Relaxed point defects in MgCd3Te4 (P-43m)

Each is one defect in a periodic cell, named by the atoms that it adds and removes. Nearby atoms may have rearranged, and its site needn't be the most stable one. Unless it was free, the lattice is the bulk crystal's, which may come from another functional.

Cu in place of one Cd atom (Cd35CuMg12Te48, charge -1), relaxed in r2SCAN+rVV10:
96
Lattice="6.4977 12.9954 6.4977 6.4977 6.4977 -12.9954 -6.4977 12.9954 -6.4977" pbc="T T T"
Mg 0.028 19.552 -19.422
Te 1.471 21.222 -17.765
Cd 3.173 19.565 -16.294
Cd 3.253 12.996 -16.226
Cd -0.001 16.254 -16.241
Te 1.613 17.891 -14.599
Te 4.871 21.096 -14.6
Te 4.865 27.573 -14.603
Mg -0.029 19.544 -13.055
Cd 3.165 22.795 -13.078
Mg 0.013 12.987 -12.986
Cd 3.245 16.236 -12.999
Cd -3.239 16.256 -12.997
Mg 6.484 19.5 -13.004
Mg 6.479 25.984 -12.991
Cd 3.323 9.8 -12.916
Mg 6.463 12.929 -12.934
Te 1.623 14.582 -11.375
Te 8.098 14.587 -11.389
Te -1.587 17.905 -11.403
Te 4.89 17.887 -11.387
Te 1.604 21.097 -11.405
Te 8.098 21.1 -11.391
Te 4.865 24.365 -11.408
Te 8.098 27.587 -11.386
Te 5.024 11.269 -11.26
Cu 6.498 9.746 -9.757
Cd 3.32 12.923 -9.795
Cd -0.006 16.233 -9.75
Cd 3.238 19.503 -9.752
Cd 3.247 25.989 -9.759
Cd 3.33 6.58 -9.69
Cd 0.019 9.752 -9.739
Cd 9.664 12.919 -9.689
Cd -3.256 13.003 -9.722
Cd 6.497 16.236 -9.745
Cd 9.752 19.508 -9.732
Cd 6.494 22.761 -9.745
Te 5.042 8.233 -8.226
Te 7.947 11.266 -8.232
Te 1.621 11.398 -8.098
Te -1.622 14.616 -8.077
Te 4.889 14.591 -8.101
Te 1.601 17.889 -8.101
Te 8.102 17.89 -8.1
Te 4.894 21.099 -8.097
Te 11.391 21.102 -8.085
Te 1.601 24.382 -8.104
Te 8.123 24.368 -8.083
Te 4.896 27.584 -8.101
Cd 3.324 9.699 -6.576
Mg 6.523 12.939 -6.551
Mg 0.017 6.501 -6.499
Cd -3.257 9.761 -6.485
Mg -0.008 12.984 -6.499
Cd 3.253 16.239 -6.503
Cd 9.751 16.244 -6.486
Mg -0.017 19.48 -6.483
Mg 6.512 19.505 -6.483
Cd 3.247 22.743 -6.488
Cd -3.325 16.195 -6.423
Te 1.623 8.123 -4.916
Te -1.627 11.406 -4.87
Te 4.888 11.39 -4.899
Te 1.6 14.601 -4.894
Te 8.087 14.583 -4.912
Te -1.63 17.885 -4.886
Te 4.892 17.891 -4.89
Te 11.382 17.894 -4.887
Te 1.593 21.102 -4.884
Te 8.12 21.105 -4.887
Te 4.886 24.388 -4.877
Cd 3.242 6.497 -3.259
Cd -0.004 9.739 -3.257
Cd 6.492 9.74 -3.26
Cd 3.252 12.989 -3.256
Cd -0.021 16.238 -3.251
Cd 6.52 16.25 -3.25
Cd 0.003 3.254 -3.231
Cd 3.249 19.498 -3.243
Cd -0.016 22.74 -3.218
Te 1.615 4.899 -1.598
Te -1.583 8.086 -1.584
Te 4.89 8.101 -1.601
Te 1.603 11.39 -1.604
Te 4.898 14.603 -1.607
Te 1.599 17.885 -1.607
Te 8.129 17.906 -1.62
Te 4.891 21.107 -1.597
Te 1.582 24.404 -1.581
Cd 3.235 9.736 0.012
Mg 6.496 12.993 0.007
Cd 3.251 16.247 0.002
Te 4.886 11.388 1.613
Te 8.104 14.607 1.606
Te 4.898 17.892 1.606

Cu in place of one Cd atom (Cd35CuMg12Te48, atomic moments summing to 0.7 μB), relaxed in r2SCAN+rVV10:
96
Lattice="6.4977 12.9954 6.4977 6.4977 6.4977 -12.9954 -6.4977 12.9954 -6.4977" pbc="T T T"
Mg 0.018 19.53 -19.428
Te 1.468 21.191 -17.724
Cd 3.25 12.978 -16.227
Cd 3.213 19.521 -16.248
Te 1.609 17.866 -14.605
Te 4.88 27.572 -14.606
Mg -0.01 19.528 -13.061
Cd 3.186 22.773 -13.077
Cd 3.255 16.233 -12.995
Mg 6.483 25.97 -12.995
Cd 3.317 9.776 -12.92
Mg 6.471 12.947 -12.93
Te 1.61 14.585 -11.382
Te -1.605 17.908 -11.42
Te 4.893 17.891 -11.395
Te 1.599 21.1 -11.422
Te 4.868 24.356 -11.416
Te 8.099 27.567 -11.386
Te 5.002 11.268 -11.255
Cd 3.291 6.526 -9.751
Cu 6.508 9.762 -9.754
Cd 3.293 12.968 -9.769
Cd -0.013 16.249 -9.754
Cd 3.242 19.51 -9.767
Cd 0.003 22.737 -9.765
Cd 6.5 22.76 -9.75
Cd 3.252 25.974 -9.772
Cd 6.497 29.221 -9.75
Cd 9.702 12.963 -9.723
Cd 6.504 16.254 -9.748
Te 5.041 8.19 -8.282
Te 7.997 11.27 -8.237
Te 1.609 11.393 -8.112
Te -1.643 14.618 -8.074
Te 4.897 14.606 -8.104
Te 1.605 17.894 -8.114
Te 8.114 17.892 -8.103
Te 4.889 21.103 -8.112
Te 11.405 21.104 -8.075
Te 1.604 24.379 -8.115
Te 8.13 24.357 -8.082
Te 4.896 27.567 -8.114
Cd 3.329 9.725 -6.598
Mg 6.534 12.953 -6.565
Mg -0.012 12.991 -6.492
Cd 9.75 16.235 -6.504
Cd 3.253 16.253 -6.503
Mg -0.002 19.492 -6.494
Mg 6.501 19.5 -6.506
Cd 3.247 22.742 -6.502
Mg 6.51 25.971 -6.503
Cd 3.26 29.229 -6.513
Cd -3.318 16.224 -6.42
Te 1.649 8.114 -4.94
Te -1.626 11.388 -4.877
Te 4.906 11.384 -4.926
Te 1.61 14.599 -4.9
Te 8.101 14.576 -4.922
Te -1.614 17.885 -4.883
Te 4.898 17.891 -4.894
Te 11.39 17.868 -4.897
Te 1.601 21.106 -4.885
Te 8.106 21.098 -4.898
Te 4.884 24.385 -4.888
Cd 3.245 6.495 -3.25
Cd 0.011 9.728 -3.257
Cd 3.265 12.987 -3.267
Cd 6.518 16.237 -3.269
Cd 3.249 19.493 -3.25
Cd 6.497 22.738 -3.254
Cd 0.001 3.246 -3.239
Cd 0.002 16.24 -3.248
Cd -0.006 22.746 -3.225
Cd 3.239 25.989 -3.24
Te 1.6 4.893 -1.588
Te -1.585 8.075 -1.59
Te 4.894 8.104 -1.607
Te 1.614 11.388 -1.616
Te -1.605 14.597 -1.604
Te 4.905 14.598 -1.617
Te 1.612 17.882 -1.607
Te 8.132 17.892 -1.627
Te 4.892 21.097 -1.603
Te 1.597 24.402 -1.574
Cd 3.253 9.75 0.004
Mg 0.009 13 0
Mg 6.503 12.988 -0.004
Cd 3.26 16.24 -0.002
Mg 6.512 19.486 -0.012
Cd 3.237 22.731 0.011
Te 1.607 8.105 1.602
Te 4.894 11.394 1.615
Te 1.616 14.604 1.611
Te 8.104 14.604 1.602
Te 4.904 17.888 1.605
Cd 3.265 13.013 3.267

Sb in place of one Te atom (Cd18Mg6SbTe23, charge +1), relaxed in r2SCAN+rVV10:
48
Lattice="6.4977 -6.4977 6.4977 6.4977 -6.4977 -6.4977 6.4977 12.9954 0" pbc="T T T"
Sb 8.276 -5.398 -5.39
Te 11.2 4.794 -4.792
Cd 9.816 -6.573 -3.403
Cd 9.787 -0.003 -3.32
Cd 12.984 3.257 -3.218
Cd 9.673 6.51 -3.181
Cd 6.203 -2.983 -2.981
Te 8.068 -8.019 -1.67
Te 11.383 -4.98 -1.656
Te 17.705 1.718 -1.713
Te 8.229 -1.68 -1.643
Te 14.55 -1.614 -1.648
Te 11.37 1.603 -1.617
Te 5.165 1.653 -1.645
Te 8.071 4.903 -1.578
Te 11.303 8.126 -1.541
Te 1.795 -0.982 -0.99
Mg 12.993 -6.549 -0.034
Mg 6.541 -6.445 -0.004
Cd 9.816 -3.358 0.014
Cd 16.135 -3.26 -0.038
Mg 6.648 -0.03 -0.015
Mg 12.973 -0.011 -0.035
Cd 3.349 3.089 -0.027
Cd 9.741 3.258 -0.027
Cd 16.112 3.33 -0.047
Mg 6.473 6.477 0.02
Mg 18.892 0.113 0.107
Cd 3.317 -3.132 0.174
Te 11.31 -8.102 1.59
Te 14.587 -4.951 1.563
Te 11.38 -1.602 1.576
Te 8.168 1.611 1.624
Te 14.598 1.606 1.59
Te 4.891 4.834 1.585
Te 11.341 4.998 1.571
Te 8.04 8.174 1.553
Te 8.172 -4.953 1.653
Te 5.162 -1.667 1.668
Cd 12.604 2.972 2.924
Cd 13.093 -3.177 3.129
Cd 6.474 3.192 3.23
Cd 9.605 6.533 3.203
Cd 9.729 -0.052 3.266
Cd 9.88 -6.384 3.363
Cd 6.664 -3.318 3.353
Te 11.353 1.597 4.935
Te 8.197 -1.652 4.974

Sb in place of one Te atom (Cd18Mg6SbTe23, charge +3), loosely relaxed in r2SCAN+rVV10:
48
Lattice="6.4977 -6.4977 6.4977 6.4977 -6.4977 -6.4977 6.4977 12.9954 0" pbc="T T T"
Sb 7.3 -4.228 -6.066
Te 8.156 1.607 -4.868
Te 11.39 4.888 -4.798
Te 11.554 -1.465 -4.708
Cd 6.31 -3.116 -3.596
Cd 9.68 0.012 -3.161
Cd 6.592 3.235 -3.232
Cd 12.957 3.152 -3.249
Cd 9.717 6.517 -3.185
Cd 10.037 -6.827 -2.844
Te 4.977 -4.829 -1.765
Te 8.013 -1.734 -1.764
Te 8.173 11.229 -1.667
Te 11.404 -4.824 -1.575
Te 4.985 1.535 -1.623
Te 11.38 1.569 -1.575
Te 8.124 4.884 -1.554
Te 14.448 4.91 -1.616
Te 14.641 -1.658 -1.531
Te 11.429 -11.168 -1.217
Cd 3.991 3.654 -0.278
Mg 6.427 -6.396 -0.019
Cd 3.398 -3.299 -0.048
Cd 9.628 -3.23 -0.038
Mg 6.609 -0.08 -0.039
Mg 12.953 -0.064 -0.012
Cd 9.787 3.246 0.01
Cd 16.292 -3.257 0.076
Mg 6.641 6.549 0.07
Mg 12.893 -6.389 0.166
Cd 15.975 3.448 0.223
Te 7.983 -4.8 1.619
Te 11.395 -1.739 1.59
Te 4.881 -1.542 1.589
Te 14.557 1.497 1.603
Te 8.121 1.566 1.604
Te 11.485 4.857 1.615
Te 8.236 8.189 1.646
Te 11.085 -7.795 1.663
Cd 10.103 0.241 2.982
Cd 9.528 6.176 3.014
Cd 6.397 -3.226 3.226
Cd 13.005 3.114 3.245
Cd 6.591 3.199 3.279
Cd 9.504 -6.284 3.395
Te 11.416 1.569 4.998
Te 7.952 -1.915 5.346
Mg 12.733 6.005 6.135

Sb in place of one Te atom (Cd18Mg6SbTe23, charge +2, atomic moments summing to 0.5 μB), relaxed in r2SCAN+rVV10:
48
Lattice="6.4977 -6.4977 6.4977 6.4977 -6.4977 -6.4977 6.4977 12.9954 0" pbc="T T T"
Sb 7.48 -4.427 -5.529
Te 11.315 -1.623 -4.899
Te 11.319 4.791 -4.784
Cd 6.3 -3.151 -3.291
Cd 9.685 -0.034 -3.25
Cd 12.951 3.131 -3.211
Cd 9.708 6.5 -3.199
Cd 10.057 -6.847 -2.89
Te 1.744 -1.693 -1.668
Te 11.326 -4.781 -1.612
Te 14.578 -1.677 -1.57
Te 8.017 -1.633 -1.648
Te 11.345 1.531 -1.602
Te 4.95 1.683 -1.585
Te 14.551 4.808 -1.581
Te 8.091 4.908 -1.572
Te 11.415 8.072 -1.633
Te 11.941 -11.065 -1.058
Cd 3.247 3.36 -0.183
Cd 9.765 3.245 -0.055
Mg 6.524 -6.454 0
Mg 12.974 -6.351 -0.003
Cd 16.255 -3.327 -0.003
Cd 9.658 -3.175 0.024
Mg 6.508 0.027 -0.004
Mg 12.979 -0.015 -0.019
Mg 6.434 6.471 -0.005
Cd 9.79 9.637 -0.002
Cd 9.721 -9.642 0.191
Te 11.301 -7.848 1.632
Te 14.602 -4.864 1.638
Te 8.062 -4.843 1.63
Te 4.879 -1.632 1.574
Te 11.389 -1.608 1.584
Te 14.627 1.545 1.575
Te 8.104 1.653 1.563
Te 11.482 4.844 1.569
Te 8.076 8.093 1.591
Cd 9.422 6.073 2.894
Cd 9.849 0.136 3.138
Cd 13.019 -3.192 3.232
Cd 6.658 -3.066 3.241
Cd 6.471 3.248 3.183
Cd 13.07 3.192 3.223
Cd 9.716 -6.301 3.342
Te 8.151 -1.328 4.835
Te 11.441 1.645 4.877
Mg 12.883 5.969 6.377

Sb in place of one Te atom (Cd36Mg12SbTe47, charge -1), relaxed in r2SCAN+rVV10:
96
Lattice="6.4977 12.9954 6.4977 6.4977 6.4977 -12.9954 -6.4977 12.9954 -6.4977" pbc="T T T"
Sb 1.555 21.052 -17.934
Cd 3.166 19.587 -16.318
Cd 0.01 16.265 -16.235
Te 4.899 14.593 -14.592
Te 1.626 17.885 -14.598
Te 4.896 21.078 -14.594
Cd 3.276 9.755 -12.981
Mg 6.493 12.962 -12.997
Cd -3.247 16.244 -12.988
Cd 3.238 16.236 -13.001
Mg -0.005 19.478 -13.015
Mg 6.49 19.486 -13.001
Cd 3.249 22.74 -13.023
Te 4.895 11.388 -11.361
Te 1.602 14.594 -11.394
Te 8.099 14.585 -11.392
Te -1.605 17.887 -11.386
Te 4.889 17.878 -11.389
Te 1.602 21.095 -11.403
Te 4.886 24.38 -11.39
Cd 6.594 9.665 -9.815
Cd 3.245 12.988 -9.755
Cd 6.495 16.233 -9.751
Cd 3.244 19.494 -9.753
Cd -0.001 22.733 -9.752
Cd 3.275 6.511 -9.734
Cd 0.006 9.746 -9.743
Cd -3.238 13.009 -9.722
Cd -0.007 16.228 -9.749
Cd 6.5 22.745 -9.747
Cd 3.252 25.994 -9.746
Te 4.898 8.12 -8.092
Te 1.604 11.39 -8.098
Te 8.087 11.396 -8.095
Te -1.597 14.616 -8.096
Te 4.888 14.597 -8.099
Te 1.608 17.882 -8.113
Te 8.101 17.878 -8.109
Te 4.895 21.095 -8.104
Te 1.605 24.382 -8.106
Te 8.109 24.379 -8.103
Te 4.894 27.596 -8.103
Cd 3.243 9.731 -6.501
Cd -3.241 9.767 -6.486
Mg -0.026 12.98 -6.498
Mg 6.494 12.984 -6.497
Cd 3.241 16.235 -6.496
Cd 9.739 16.23 -6.494
Mg -0.002 19.48 -6.501
Mg 6.503 19.488 -6.495
Cd 3.253 22.743 -6.494
Mg 6.498 25.984 -6.499
Cd -3.323 16.161 -6.401
Te 1.598 8.098 -4.893
Te -1.61 11.388 -4.867
Te 4.881 11.385 -4.888
Te 1.59 14.597 -4.894
Te 8.089 14.592 -4.886
Te -1.601 17.892 -4.908
Te 4.887 17.884 -4.891
Te 11.365 17.864 -4.891
Te 1.609 21.089 -4.907
Te 8.109 21.096 -4.893
Te 4.89 24.385 -4.887
Cd -0.011 9.741 -3.258
Cd 3.24 12.997 -3.252
Cd 0.002 22.727 -3.256
Cd 0.011 3.258 -3.222
Cd -3.249 6.506 -3.247
Cd 3.235 6.491 -3.25
Cd -0.032 16.241 -3.248
Cd 6.5 16.247 -3.243
Cd -3.249 19.465 -3.248
Cd 3.247 19.496 -3.244
Te 1.63 4.89 -1.601
Te 4.894 8.099 -1.609
Te 1.605 11.381 -1.607
Te 4.891 14.598 -1.602
Te 1.602 17.882 -1.611
Te 8.108 17.889 -1.606
Te -1.61 21.09 -1.609
Te 4.891 21.098 -1.603
Te 1.605 24.361 -1.63
Cd 3.241 9.735 -0.001
Mg 6.497 12.99 0.006
Cd 3.246 16.248 0.003
Mg -0.001 19.489 0
Mg 6.495 19.487 0.002
Mg -0.006 25.975 -0.006
Te 4.884 11.381 1.604
Te 1.595 14.599 1.596
Te 8.1 14.598 1.611
Te 4.891 17.882 1.612
Te 1.601 21.101 1.603
Cd 3.241 13.003 3.243
Te 4.876 14.595 4.877

Sb in place of one Te atom (Cd36Mg12SbTe47, atomic moments summing to 0.5 μB), relaxed in r2SCAN+rVV10:
96
Lattice="6.4977 12.9954 6.4977 6.4977 6.4977 -12.9954 -6.4977 12.9954 -6.4977" pbc="T T T"
Te 1.635 17.883 -14.643
Te 4.89 27.587 -14.593
Cd 3.24 16.245 -13.014
Mg 0.015 19.477 -13.041
Cd 3.242 22.709 -13.045
Mg 6.489 25.963 -12.999
Te 4.833 11.431 -11.447
Te 1.571 14.612 -11.4
Te -1.602 17.881 -11.414
Te 4.885 17.878 -11.4
Te 1.596 21.085 -11.412
Te 4.866 24.357 -11.415
Te 8.092 27.576 -11.399
Cd 6.49 9.785 -9.903
Cd 3.222 13.021 -9.755
Cd 6.493 16.237 -9.764
Cd 3.244 19.492 -9.764
Cd 9.731 19.492 -9.756
Cd 0.005 22.725 -9.755
Cd 6.479 22.727 -9.77
Cd 3.243 25.971 -9.762
Cd -3.263 13.003 -9.717
Cd 9.74 12.996 -9.739
Cd -0.031 16.244 -9.732
Cd 6.502 29.211 -9.728
Te 4.933 8.108 -8.175
Te 1.614 11.371 -8.121
Te 8.088 11.357 -8.148
Te 4.891 14.592 -8.115
Te 1.61 17.878 -8.115
Te 8.095 17.873 -8.117
Te 4.885 21.089 -8.108
Te 11.379 21.067 -8.107
Te 1.604 24.371 -8.108
Te 8.081 24.37 -8.124
Te 4.88 27.563 -8.102
Te -1.649 14.622 -8.048
Cd 3.267 9.724 -6.523
Mg 0.003 12.979 -6.512
Mg 6.484 12.957 -6.525
Cd 3.246 16.23 -6.503
Cd 9.703 16.204 -6.506
Mg 12.905 19.416 -6.456
Mg 0.033 19.511 -6.508
Mg 6.487 19.472 -6.508
Cd 3.256 22.744 -6.497
Cd 9.726 22.716 -6.533
Mg 6.485 25.964 -6.497
Cd 3.244 29.217 -6.497
Cd -3.256 16.273 -6.32
Te 1.637 8.058 -4.913
Te -1.555 11.324 -4.913
Te 4.885 11.367 -4.897
Sb -4.926 14.505 -4.931
Te 1.6 14.59 -4.899
Te 8.071 14.557 -4.903
Te 11.323 17.809 -4.862
Te -1.54 17.937 -4.861
Te 4.887 17.868 -4.896
Te 1.619 21.108 -4.883
Te 8.09 21.083 -4.906
Te 4.878 24.385 -4.866
Cd -3.235 13 -3.382
Cd 0.039 9.706 -3.257
Cd 3.248 12.989 -3.255
Cd 6.491 16.221 -3.254
Cd 3.246 19.474 -3.251
Cd 6.49 22.721 -3.252
Cd 0.015 3.227 -3.211
Cd 3.265 6.47 -3.24
Cd 0.004 16.221 -3.223
Cd 9.724 19.483 -3.244
Cd -0.005 22.736 -3.239
Te 1.639 4.861 -1.581
Te -1.608 8.097 -1.62
Te 4.897 8.096 -1.605
Te 1.616 11.371 -1.614
Te -1.604 14.558 -1.625
Te 4.892 14.582 -1.601
Te 1.621 17.869 -1.596
Te 8.092 17.862 -1.605
Te 4.895 21.069 -1.605
Te 1.594 24.379 -1.59
Mg 0.01 6.494 -0.034
Cd 3.252 9.737 0.002
Mg -0.002 12.977 -0.018
Mg 6.496 12.974 0.004
Cd 3.257 16.227 0.013
Mg 6.487 19.458 0.009
Cd 3.243 22.719 -0.01
Te 1.601 8.09 1.595
Te 4.886 11.378 1.613
Te 1.591 14.585 1.591
Te 8.096 14.587 1.608
Te 4.897 17.856 1.632
Cd 3.242 19.482 3.244

Li in place of one Mg atom (Cd18LiMg5Te24, charge +1), loosely relaxed in r2SCAN+rVV10:
48
Lattice="6.4977 -6.4977 6.4977 6.4977 -6.4977 -6.4977 6.4977 12.9954 0" pbc="T T T"
Te 8.316 -5.491 -5.491
Te 11.306 4.864 -4.837
Cd 9.872 -6.657 -3.346
Cd 9.769 0.027 -3.314
Cd 12.912 3.251 -3.24
Cd 9.703 6.466 -3.247
Cd 6.12 -2.897 -2.897
Te 8.034 -8.02 -1.693
Te 11.361 -4.955 -1.66
Te 5.176 1.644 -1.667
Te 8.221 -1.651 -1.627
Te 14.577 -1.609 -1.634
Te 11.363 1.588 -1.591
Te 17.773 1.666 -1.633
Te 8.083 4.915 -1.583
Te 11.276 8.117 -1.547
Te 1.796 -1.003 -1.012
Cd 3.417 3.146 -0.102
Cd 16.122 3.299 -0.113
Mg 12.973 -6.532 -0.015
Mg 6.526 -6.441 -0.005
Cd 9.792 -3.34 0.032
Cd 16.198 -3.194 0.023
Mg 6.665 0.006 0.005
Mg 12.992 -0.018 -0.024
Li 18.931 0.013 0.002
Cd 9.742 3.271 -0.022
Mg 6.474 6.475 0.018
Cd 3.301 -3.172 0.191
Te 14.594 -4.93 1.543
Te 11.28 -8.101 1.579
Te 5.164 -1.671 1.632
Te 11.37 -1.595 1.587
Te 14.604 1.62 1.587
Te 4.879 4.831 1.61
Te 11.335 5.005 1.582
Te 8.028 8.158 1.583
Te 8.145 -4.935 1.655
Te 8.179 1.62 1.652
Cd 12.561 2.928 2.893
Cd 13.113 -3.158 3.12
Cd 9.872 -6.369 3.335
Cd 9.721 -0.068 3.305
Cd 6.5 3.214 3.255
Cd 9.651 6.586 3.255
Cd 6.581 -3.352 3.37
Te 8.144 -1.678 4.985
Te 11.339 1.594 4.952

Li in place of one Mg atom (Cd36LiMg11Te48, charge -1), relaxed in r2SCAN+rVV10:
96
Lattice="6.4977 12.9954 6.4977 6.4977 6.4977 -12.9954 -6.4977 12.9954 -6.4977" pbc="T T T"
Te 1.608 17.887 -14.618
Cd 3.242 16.25 -13.008
Mg -0.001 19.489 -13.014
Cd 3.251 22.747 -13.005
Te 4.887 11.379 -11.388
Te 1.605 14.604 -11.393
Te -1.606 17.89 -11.394
Te 4.889 17.883 -11.389
Te 1.603 21.099 -11.398
Te 4.892 24.387 -11.391
Cd 6.536 9.718 -9.779
Cd 3.252 12.99 -9.755
Cd 6.458 29.271 -9.783
Cd -0.011 16.238 -9.745
Cd 6.509 16.251 -9.741
Cd 3.251 19.501 -9.748
Cd 6.508 22.746 -9.749
Cd 3.252 26.003 -9.748
Te 4.891 8.106 -8.115
Te 1.602 11.392 -8.106
Te 8.1 11.393 -8.108
Te -1.616 14.604 -8.105
Te 4.892 14.601 -8.105
Te 1.607 17.887 -8.11
Te 8.119 17.886 -8.108
Te 4.898 21.1 -8.102
Te 1.608 24.387 -8.106
Te 8.111 24.385 -8.104
Te 4.9 27.597 -8.103
Cd 3.25 9.74 -6.509
Li -6.492 12.989 -6.499
Mg -0.018 12.991 -6.501
Mg 6.499 12.993 -6.498
Cd -3.282 16.213 -6.458
Cd 3.25 16.246 -6.497
Cd 9.782 16.276 -6.459
Mg 0 19.49 -6.496
Mg 6.515 19.491 -6.499
Cd 3.252 22.745 -6.491
Cd 9.783 22.705 -6.542
Mg 6.5 25.985 -6.504
Te 1.603 8.106 -4.893
Te -1.622 11.39 -4.891
Te 4.886 11.388 -4.891
Te -4.936 14.566 -4.935
Te 1.599 14.601 -4.897
Te 8.1 14.602 -4.899
Te -1.61 17.891 -4.897
Te 4.892 17.89 -4.892
Te 11.427 17.927 -4.932
Te 1.6 21.1 -4.897
Te 8.113 21.102 -4.895
Te 4.894 24.392 -4.893
Cd -0.013 9.753 -3.257
Cd -3.285 13.042 -3.285
Cd 9.778 19.458 -3.286
Cd 6.498 22.736 -3.259
Cd 3.242 6.492 -3.246
Cd 6.5 9.748 -3.248
Cd 3.248 13.003 -3.247
Cd -0.009 16.249 -3.248
Cd 6.506 16.247 -3.248
Cd -3.242 19.5 -3.243
Cd 3.25 19.506 -3.249
Cd 0.04 22.775 -3.216
Cd 3.218 25.958 -3.223
Te 1.61 4.88 -1.612
Te -1.603 8.099 -1.604
Te 4.891 8.103 -1.607
Te 1.607 11.385 -1.61
Te -1.604 14.596 -1.606
Te 4.895 14.602 -1.603
Te 1.607 17.889 -1.61
Te 8.107 17.894 -1.609
Te -1.605 21.11 -1.607
Te 4.896 21.101 -1.602
Te 1.571 24.427 -1.575
Mg 0 6.478 -0.002
Cd 3.255 9.753 0.01
Mg 0 12.994 -0.001
Mg 6.5 12.994 0.014
Cd 3.249 16.249 0.007
Cd 9.741 16.239 -0.005
Mg 0.001 19.504 -0.002
Mg 6.496 19.489 -0.004
Cd 3.214 22.775 -0.044
Te 1.602 8.099 1.6
Te 4.891 11.389 1.616
Te 1.604 14.596 1.601
Te 8.105 14.605 1.611
Te 4.895 17.889 1.607
Te 1.605 21.11 1.601
Cd 3.242 19.499 3.238
Cd 3.283 13.04 3.279
Cd 6.458 16.211 3.277
Te 4.938 14.559 4.93

Li in place of one Mg atom (Cd36LiMg11Te48, atomic moments summing to 0.7 μB), relaxed in r2SCAN+rVV10:
96
Lattice="6.4977 12.9954 6.4977 6.4977 6.4977 -12.9954 -6.4977 12.9954 -6.4977" pbc="T T T"
Te 1.609 17.891 -14.619
Mg -0.007 13.005 -12.996
Cd 3.244 16.259 -13.003
Mg 0.004 19.497 -13.011
Cd 3.252 22.75 -13.006
Te 4.893 11.38 -11.386
Te 1.605 14.606 -11.389
Te -1.606 17.894 -11.39
Te 4.892 17.892 -11.39
Te 1.604 21.104 -11.396
Te 4.892 24.39 -11.391
Cd 6.547 9.722 -9.785
Cd 3.257 12.999 -9.751
Cd 3.251 26.004 -9.751
Cd 6.464 29.282 -9.782
Cd -0.003 9.754 -9.75
Cd -0.004 16.249 -9.74
Cd 6.507 16.26 -9.74
Cd 3.251 19.504 -9.747
Cd 9.781 19.549 -9.71
Cd 6.506 22.751 -9.748
Te 4.897 8.11 -8.12
Te 1.606 11.396 -8.104
Te 8.1 11.395 -8.106
Te -1.619 14.61 -8.098
Te 4.895 14.608 -8.102
Te 1.607 17.896 -8.102
Te 8.12 17.895 -8.107
Te 4.895 21.107 -8.099
Te 1.607 24.396 -8.102
Te 8.1 24.395 -8.098
Te 4.892 27.608 -8.106
Cd 3.245 3.255 -6.499
Mg -0.002 6.507 -6.503
Cd 3.256 9.749 -6.505
Mg -0.013 13 -6.493
Mg 6.504 13 -6.499
Cd 3.25 16.252 -6.494
Cd 9.778 16.282 -6.466
Mg 0.003 19.503 -6.488
Mg 6.512 19.499 -6.499
Li 12.971 19.481 -6.512
Cd 9.778 22.727 -6.537
Cd 3.247 22.751 -6.489
Cd -3.284 16.221 -6.449
Te 1.608 8.108 -4.893
Te -1.619 11.393 -4.886
Te 4.892 11.395 -4.891
Te -4.933 14.561 -4.932
Te 1.602 14.606 -4.891
Te 8.104 14.609 -4.898
Te -1.605 17.894 -4.896
Te 4.893 17.898 -4.89
Te 11.416 17.92 -4.923
Te 1.602 21.112 -4.884
Te 8.116 21.111 -4.894
Te 4.883 24.398 -4.883
Cd -3.253 6.505 -3.252
Cd -0.004 9.76 -3.252
Cd -3.283 13.048 -3.284
Cd 6.504 16.252 -3.25
Cd 9.778 19.476 -3.282
Cd 3.246 6.502 -3.241
Cd 6.501 9.754 -3.248
Cd 3.25 13.004 -3.245
Cd -0.01 16.251 -3.245
Cd -3.242 19.499 -3.243
Cd 3.245 19.507 -3.244
Cd 0.037 22.787 -3.206
Cd 3.215 25.974 -3.211
Te 1.61 4.882 -1.605
Te -1.603 8.105 -1.603
Te 4.894 8.11 -1.602
Te 1.608 11.393 -1.603
Te -1.605 14.598 -1.605
Te 4.897 14.609 -1.601
Te 1.604 17.892 -1.605
Te 8.11 17.898 -1.612
Te -1.608 21.114 -1.608
Te 4.89 21.111 -1.603
Te 1.573 24.423 -1.568
Mg 0.003 6.493 0.003
Cd 3.259 9.764 0.014
Mg 0.001 13.007 0.001
Mg 6.497 13.002 0.016
Cd 3.247 16.253 0.009
Mg -0.001 19.51 0
Cd 3.215 22.784 -0.03
Te 1.608 8.108 1.607
Te 4.892 11.399 1.629
Te 1.605 14.602 1.605
Te 8.103 14.613 1.622
Te 4.897 17.896 1.604
Te 1.607 21.113 1.608
Cd 6.458 16.229 3.283
Te 4.926 14.577 4.928

As in place of one Te atom (AsCd18Mg6Te23, charge +1), relaxed in r2SCAN+rVV10:
48
Lattice="6.4977 -6.4977 6.4977 6.4977 -6.4977 -6.4977 6.4977 12.9954 0" pbc="T T T"
As 8.354 -5.519 -5.512
Te 11.24 4.834 -4.81
Cd 9.751 -6.545 -3.528
Cd 9.777 -0.003 -3.348
Cd 12.972 3.258 -3.22
Cd 9.67 6.515 -3.201
Cd 6.159 -2.9 -2.914
Te 8.064 -7.986 -1.715
Te 11.325 -4.997 -1.709
Te 14.541 -1.619 -1.65
Te 17.736 1.689 -1.661
Te 8.233 -1.645 -1.62
Te 11.357 1.598 -1.628
Te 5.176 1.667 -1.641
Te 8.08 4.909 -1.58
Te 11.3 8.127 -1.547
Te 1.874 -0.941 -0.943
Mg 12.968 -6.526 -0.06
Cd 16.106 3.357 -0.086
Mg 6.54 -6.448 -0.007
Cd 9.809 -3.366 0.007
Cd 16.159 -3.231 -0.038
Mg 6.645 -0.013 0.007
Mg 12.965 -0.012 -0.042
Cd 3.28 2.963 0
Cd 9.731 3.246 -0.021
Mg 6.456 6.445 0.037
Cd 3.323 -3.159 0.198
Mg 19.029 0.203 0.204
Te 14.583 -4.931 1.538
Te 11.303 -8.091 1.579
Te 11.366 -1.602 1.575
Te 14.6 1.618 1.564
Te 4.837 4.782 1.564
Te 11.34 4.992 1.569
Te 8.036 8.151 1.574
Te 8.156 -4.944 1.658
Te 5.165 -1.671 1.676
Te 8.172 1.606 1.658
Cd 12.579 2.934 2.901
Cd 13.098 -3.162 3.123
Cd 6.451 3.197 3.233
Cd 9.625 6.529 3.229
Cd 9.716 -0.086 3.305
Cd 9.893 -6.359 3.353
Cd 6.646 -3.321 3.378
Te 11.353 1.585 4.946
Te 8.187 -1.691 5.025
